Relaxed structures: P42/mnm ZnF2(100) on P63/mmc MoTe2(0001)

6 cells of ZnF2(100) on 8 of MoTe2(0001), with [001] along [1-100]; the film is strained by +1.0% and −2.0% in the plane and +0.7% along its normal. The learned potential PET-MAD placed the film on the substrate, for up to three pairs of terminations. DFT then relaxed up to 6 Å on each side of the interface, with the rest of the substrate held and the rest of the film rigid, and the same atoms of each slab alone.

The interface (96 F, 32 Mo, 64 Te and 48 Zn atoms), relaxed in r2SCAN+rVV10:
240
Lattice="0 6.1415 0 -14.1833 0 0 0 0 60.48" pbc="T T F"
Te -12.415 1.024 7.171
Te -8.869 1.024 7.171
Te -5.324 1.024 7.171
Te -1.778 1.024 7.171
Te -10.642 4.094 7.171
Te -7.097 4.094 7.171
Te -3.551 4.094 7.171
Te -0.005 4.094 7.171
Mo -10.644 2.048 8.961
Mo -7.099 2.048 8.961
Mo -3.553 2.048 8.961
Mo -0.007 2.048 8.961
Mo -12.417 5.119 8.961
Mo -8.871 5.119 8.961
Mo -5.326 5.119 8.961
Mo -1.78 5.119 8.961
Te -12.416 1.024 10.755
Te -8.87 1.024 10.755
Te -5.325 1.024 10.755
Te -1.779 1.024 10.755
Te -10.643 4.094 10.755
Te -7.098 4.094 10.755
Te -3.552 4.094 10.755
Te -0.006 4.094 10.755
Te -10.637 2.047 14.233
Te -7.092 2.047 14.233
Te -3.546 2.047 14.233
Te 0 2.047 14.233
Te -12.41 5.118 14.233
Te -8.865 5.118 14.233
Te -5.319 5.118 14.233
Te -1.773 5.118 14.233
Mo -12.41 1.024 16.028
Mo -8.865 1.024 16.028
Mo -5.319 1.024 16.028
Mo -1.773 1.024 16.028
Mo -10.637 4.094 16.028
Mo -7.092 4.094 16.028
Mo -3.546 4.094 16.028
Mo 0 4.094 16.028
Te -10.637 2.047 17.823
Te -7.092 2.047 17.823
Te -3.546 2.047 17.823
Te 0 2.047 17.823
Te -12.41 5.118 17.823
Te -8.865 5.118 17.823
Te -5.319 5.118 17.823
Te -1.773 5.118 17.823
Te -12.41 1.024 21.352
Te -8.865 1.024 21.352
Te -5.319 1.024 21.352
Te -1.773 1.024 21.352
Te -10.637 4.094 21.352
Te -7.092 4.094 21.352
Te -3.546 4.094 21.352
Te 0 4.094 21.352
Mo -10.637 2.047 23.148
Mo -7.092 2.047 23.148
Mo -3.546 2.047 23.148
Mo 0 2.047 23.148
Mo -12.41 5.118 23.148
Mo -8.865 5.118 23.148
Mo -5.319 5.118 23.148
Mo -1.773 5.118 23.148
Te -12.41 1.024 24.943
Te -8.865 1.024 24.943
Te -5.319 1.024 24.943
Te -1.773 1.024 24.943
Te -10.637 4.094 24.943
Te -7.092 4.094 24.943
Te -3.546 4.094 24.943
Te 0 4.094 24.943
Te -10.641 2.037 28.441
Te -7.098 2.043 28.449
Te -3.546 2.045 28.443
Te -0.002 2.038 28.436
Te -12.412 5.116 28.448
Te -8.867 5.113 28.44
Te -5.322 5.106 28.435
Te -1.777 5.111 28.446
Mo -12.417 1.031 30.243
Mo -8.875 1.013 30.241
Mo -5.318 1.004 30.227
Mo -1.769 1.02 30.237
Mo -10.633 4.08 30.232
Mo -7.093 4.101 30.24
Mo -3.556 4.095 30.242
Mo -0.005 4.075 30.233
Te -10.637 2.041 32.043
Te -7.082 2.042 32.005
Te -3.557 2.041 32.01
Te -0.011 2.041 32.046
Te -12.411 5.113 31.999
Te -8.878 5.111 32.032
Te -5.325 5.113 32.048
Te -1.764 5.112 32.023
F -12.38 0.501 34.805
F -7.635 0.478 34.789
F -2.914 0.497 34.796
F -12.365 3.554 34.789
F -7.653 3.576 34.803
F -2.911 3.559 34.796
Zn -11.665 2.028 35.737
Zn -6.963 2.027 35.721
Zn -2.22 2.027 35.745
Zn -11.69 5.097 35.733
Zn -6.936 5.098 35.746
Zn -2.221 5.098 35.727
F -10.554 0.484 36.535
F -5.829 0.5 36.538
F -1.1 0.49 36.538
F -10.556 3.568 36.535
F -5.826 3.554 36.533
F -1.099 3.564 36.54
F -12.989 2.028 37.237
F -8.27 2.025 37.228
F -3.536 2.026 37.24
F -12.994 5.096 37.236
F -8.26 5.098 37.241
F -3.541 5.098 37.227
Zn -14.003 0.492 38.09
Zn -9.277 0.489 38.09
Zn -4.549 0.491 38.09
Zn -14.004 3.561 38.092
Zn -9.276 3.562 38.089
Zn -4.549 3.562 38.089
F -10.252 2.026 38.981
F -5.522 2.027 38.986
F -0.796 2.025 38.984
F -10.252 5.096 38.983
F -5.525 5.097 38.98
F -0.793 5.098 38.986
F -12.6 0.49 39.533
F -7.874 0.491 39.535
F -3.147 0.489 39.534
F -12.601 3.561 39.535
F -7.874 3.56 39.534
F -3.146 3.562 39.533
Zn -11.652 2.025 40.443
Zn -6.924 2.025 40.443
Zn -2.196 2.025 40.443
Zn -11.652 5.096 40.443
Zn -6.924 5.096 40.443
Zn -2.196 5.096 40.443
F -10.732 0.494 41.394
F -6.005 0.494 41.394
F -1.277 0.494 41.394
F -10.732 3.564 41.394
F -6.005 3.564 41.394
F -1.277 3.564 41.394
F -13.098 2.03 41.849
F -8.371 2.03 41.849
F -3.643 2.03 41.849
F -13.098 5.101 41.849
F -8.371 5.101 41.849
F -3.643 5.101 41.849
Zn -14.013 0.49 42.801
Zn -9.285 0.49 42.801
Zn -4.557 0.49 42.801
Zn -14.013 3.561 42.801
Zn -9.285 3.561 42.801
Zn -4.557 3.561 42.801
F -10.2 2.02 43.754
F -5.472 2.02 43.754
F -0.744 2.02 43.754
F -10.2 5.091 43.754
F -5.472 5.091 43.754
F -0.744 5.091 43.754
F -12.565 0.485 44.206
F -7.837 0.485 44.206
F -3.109 0.485 44.206
F -12.565 3.555 44.206
F -7.837 3.555 44.206
F -3.109 3.555 44.206
Zn -11.652 2.025 45.158
Zn -6.924 2.025 45.158
Zn -2.196 2.025 45.158
Zn -11.652 5.096 45.158
Zn -6.924 5.096 45.158
Zn -2.196 5.096 45.158
F -10.732 0.494 46.108
F -6.005 0.494 46.108
F -1.277 0.494 46.108
F -10.732 3.564 46.108
F -6.005 3.564 46.108
F -1.277 3.564 46.108
F -13.098 2.03 46.563
F -8.371 2.03 46.563
F -3.643 2.03 46.563
F -13.098 5.101 46.563
F -8.371 5.101 46.563
F -3.643 5.101 46.563
Zn -14.013 0.49 47.515
Zn -9.285 0.49 47.515
Zn -4.557 0.49 47.515
Zn -14.013 3.561 47.515
Zn -9.285 3.561 47.515
Zn -4.557 3.561 47.515
F -10.223 2.024 48.441
F -5.496 2.024 48.441
F -0.768 2.024 48.441
F -10.223 5.095 48.441
F -5.496 5.095 48.441
F -0.768 5.095 48.441
F -12.592 0.488 48.953
F -7.864 0.488 48.953
F -3.136 0.488 48.953
F -12.592 3.559 48.953
F -7.864 3.559 48.953
F -3.136 3.559 48.953
Zn -11.645 2.025 49.874
Zn -6.917 2.025 49.874
Zn -2.189 2.025 49.874
Zn -11.645 5.096 49.874
Zn -6.917 5.096 49.874
Zn -2.189 5.096 49.874
F -10.663 0.489 50.772
F -5.935 0.489 50.772
F -1.208 0.489 50.772
F -10.663 3.56 50.772
F -5.935 3.56 50.772
F -1.208 3.56 50.772
F -12.97 2.025 51.376
F -8.243 2.025 51.376
F -3.515 2.025 51.376
F -12.97 5.096 51.376
F -8.243 5.096 51.376
F -3.515 5.096 51.376
Zn -14.043 0.488 52.258
Zn -9.316 0.488 52.258
Zn -4.588 0.488 52.258
Zn -14.043 3.559 52.258
Zn -9.316 3.559 52.258
Zn -4.588 3.559 52.258
F -9.901 2.023 53.257
F -5.173 2.023 53.257
F -0.445 2.023 53.257
F -9.901 5.094 53.257
F -5.173 5.094 53.257
F -0.445 5.094 53.257

The strained slab of P42/mnm ZnF2(100) alone (96 F and 48 Zn atoms), relaxed in r2SCAN+rVV10:
144
Lattice="0 6.1415 0 -14.1833 0 0 0 0 32" pbc="T T F"
F -12.277 0.489 6.74
F -7.55 0.489 6.74
F -2.822 0.489 6.74
F -12.277 3.56 6.74
F -7.549 3.559 6.74
F -2.822 3.56 6.739
Zn -11.695 2.024 7.737
Zn -6.968 2.024 7.737
Zn -2.24 2.025 7.737
Zn -11.695 5.095 7.737
Zn -6.968 5.095 7.737
Zn -2.24 5.095 7.737
F -10.601 0.49 8.599
F -5.874 0.489 8.598
F -1.147 0.49 8.599
F -10.601 3.56 8.599
F -5.874 3.56 8.598
F -1.147 3.561 8.599
F -13.032 2.025 9.219
F -8.306 2.026 9.218
F -3.576 2.025 9.219
F -13.031 5.096 9.219
F -8.305 5.096 9.218
F -3.576 5.096 9.219
Zn -14.018 0.49 10.109
Zn -9.29 0.49 10.109
Zn -4.563 0.49 10.109
Zn -14.018 3.561 10.109
Zn -9.29 3.561 10.109
Zn -4.563 3.561 10.109
F -10.241 2.026 11.027
F -5.512 2.026 11.027
F -0.785 2.026 11.026
F -10.241 5.097 11.027
F -5.512 5.097 11.027
F -0.785 5.096 11.027
F -12.598 0.49 11.539
F -7.871 0.49 11.54
F -3.143 0.49 11.54
F -12.598 3.561 11.539
F -7.871 3.561 11.54
F -3.143 3.561 11.539
Zn -11.659 2.026 12.464
Zn -6.932 2.026 12.464
Zn -2.204 2.026 12.464
Zn -11.659 5.096 12.464
Zn -6.932 5.096 12.464
Zn -2.204 5.096 12.464
F -10.74 0.494 13.414
F -6.013 0.494 13.414
F -1.285 0.494 13.414
F -10.74 3.565 13.414
F -6.013 3.565 13.414
F -1.285 3.565 13.414
F -13.106 2.03 13.869
F -8.378 2.03 13.869
F -3.651 2.03 13.869
F -13.106 5.101 13.869
F -8.378 5.101 13.869
F -3.651 5.101 13.869
Zn -14.021 0.491 14.821
Zn -9.293 0.491 14.821
Zn -4.565 0.491 14.821
Zn -14.021 3.561 14.821
Zn -9.293 3.561 14.821
Zn -4.565 3.561 14.821
F -10.208 2.021 15.774
F -5.48 2.021 15.774
F -0.752 2.021 15.774
F -10.208 5.091 15.774
F -5.48 5.091 15.774
F -0.752 5.091 15.774
F -12.573 0.485 16.226
F -7.845 0.485 16.226
F -3.117 0.485 16.226
F -12.573 3.556 16.226
F -7.845 3.556 16.226
F -3.117 3.556 16.226
Zn -11.659 2.026 17.178
Zn -6.932 2.026 17.178
Zn -2.204 2.026 17.178
Zn -11.659 5.096 17.178
Zn -6.932 5.096 17.178
Zn -2.204 5.096 17.178
F -10.74 0.494 18.128
F -6.013 0.494 18.128
F -1.285 0.494 18.128
F -10.74 3.565 18.128
F -6.013 3.565 18.128
F -1.285 3.565 18.128
F -13.106 2.03 18.584
F -8.378 2.03 18.584
F -3.651 2.03 18.584
F -13.106 5.101 18.584
F -8.378 5.101 18.584
F -3.651 5.101 18.584
Zn -14.021 0.491 19.535
Zn -9.293 0.491 19.535
Zn -4.565 0.491 19.535
Zn -14.021 3.561 19.535
Zn -9.293 3.561 19.535
Zn -4.565 3.561 19.535
F -10.231 2.024 20.462
F -5.503 2.024 20.462
F -0.776 2.024 20.462
F -10.231 5.095 20.462
F -5.503 5.095 20.462
F -0.776 5.095 20.462
F -12.599 0.489 20.973
F -7.872 0.489 20.973
F -3.144 0.489 20.973
F -12.599 3.559 20.973
F -7.872 3.559 20.973
F -3.144 3.559 20.973
Zn -11.652 2.025 21.895
Zn -6.925 2.025 21.895
Zn -2.197 2.025 21.895
Zn -11.652 5.096 21.895
Zn -6.925 5.096 21.895
Zn -2.197 5.096 21.895
F -10.671 0.489 22.792
F -5.943 0.489 22.792
F -1.215 0.489 22.792
F -10.671 3.56 22.792
F -5.943 3.56 22.792
F -1.215 3.56 22.792
F -12.978 2.026 23.396
F -8.25 2.026 23.396
F -3.523 2.026 23.396
F -12.978 5.096 23.396
F -8.25 5.096 23.396
F -3.523 5.096 23.396
Zn -14.051 0.488 24.279
Zn -9.323 0.488 24.279
Zn -4.596 0.488 24.279
Zn -14.051 3.559 24.279
Zn -9.323 3.559 24.279
Zn -4.596 3.559 24.279
F -9.909 2.023 25.277
F -5.181 2.023 25.277
F -0.453 2.023 25.277
F -9.909 5.094 25.277
F -5.181 5.094 25.277
F -0.453 5.094 25.277
